Tetragonal Tl2SCl4IBr from first principles

This crystal was built from K2SCl4Br2 (I4/m; itself a constructed crystal) by replacing 50% of the Br by I in an ordered pattern, then replacing K by Cs, then replacing Cs by Tl.

Our DFT code relaxed the cell in HSE06, with our DFT code's soft PAW datasets, plane waves to 420 eV, Gaussian smearing of 0.02 eV. That geometry also served for G0W0@HSE06 (VASP). A copy was also relaxed with r2SCAN (our DFT code).

Computing times, on virtual CPUs of a shared Intel Xeon server
Method | k-points | One run
HSE06 (our DFT code) | 4×4×4 | 4 min on 2 CPUs
r2SCAN (our DFT code) | 4×4×4 | 1.9 min on 1 CPU
r2SCAN+SOC (our DFT code) | 4×4×4 | 1.9 min on 8 CPUs
TM (VASP) | 4×4×4 | not given
DD-r2SCANH (our DFT code) | 2×2×2 | 2.4 min on 1 CPU
G0W0@HSE06 (VASP) | 2×2×2 | not given
evGW@r2SCAN (VASP) | 2×2×2 | not given
One run is the wall time to compute the 9-atom cell from scratch, at fixed geometry with those k-points, plus any analysis of its bands, orbitals and charges, which differs between methods. One run of DD-r2SCANH (our DFT code) leaves out the run for its permittivity.

The G0W0@HSE06 gap is rough, as its basis and k-mesh aren't fully converged. Spin-orbit coupling is left out of the properties listed below, though the crystal holds I and Tl. The formation energy's elemental references include the Br2 molecule, the I2 molecule and the S8 molecule.

Method | Band gap (eV) | Formation energy (eV/atom) | Volume per atom (Å³) | Harmonic-mean electron mass (m_e)
HSE06 | 2.18 | −0.457 | 30.29 | n/a
G0W0@HSE06 | 2.95 | n/a | n/a | n/a
r2SCAN | 1.45 | −0.612 | 29.01 | 0.452

In HSE06 the gap is indirect. evGW@r2SCAN tends to overestimate gaps. The self-consistent evGW@r2SCAN in the program VASP gives a band gap of 3.11 eV. LDA in the program GPAW disagrees on the volume per atom, giving 25.30 Å³. Local-orbital LDA in the program SIESTA disagrees on the formation energy, giving −0.864 eV/atom.

At 0 K, HSE06 finds a vibration that is very soft or unstable.

The crystal is tetragonal (I4mm). Its primitive cell in extended XYZ format, in Å:
9
Lattice="-3.6234 3.6234 5.191 3.6234 -3.6234 5.191 3.6234 3.6234 -5.191" pbc="T T T"
S 0 0 0.028
Cl 1.631 1.631 0.023
Cl 1.992 1.992 5.214
Cl 1.992 -1.992 5.214
Cl -1.992 1.992 5.214
Tl 0 3.623 2.448
Tl 3.623 0 2.448
I 0 0 2.679
Br 0 0 7.877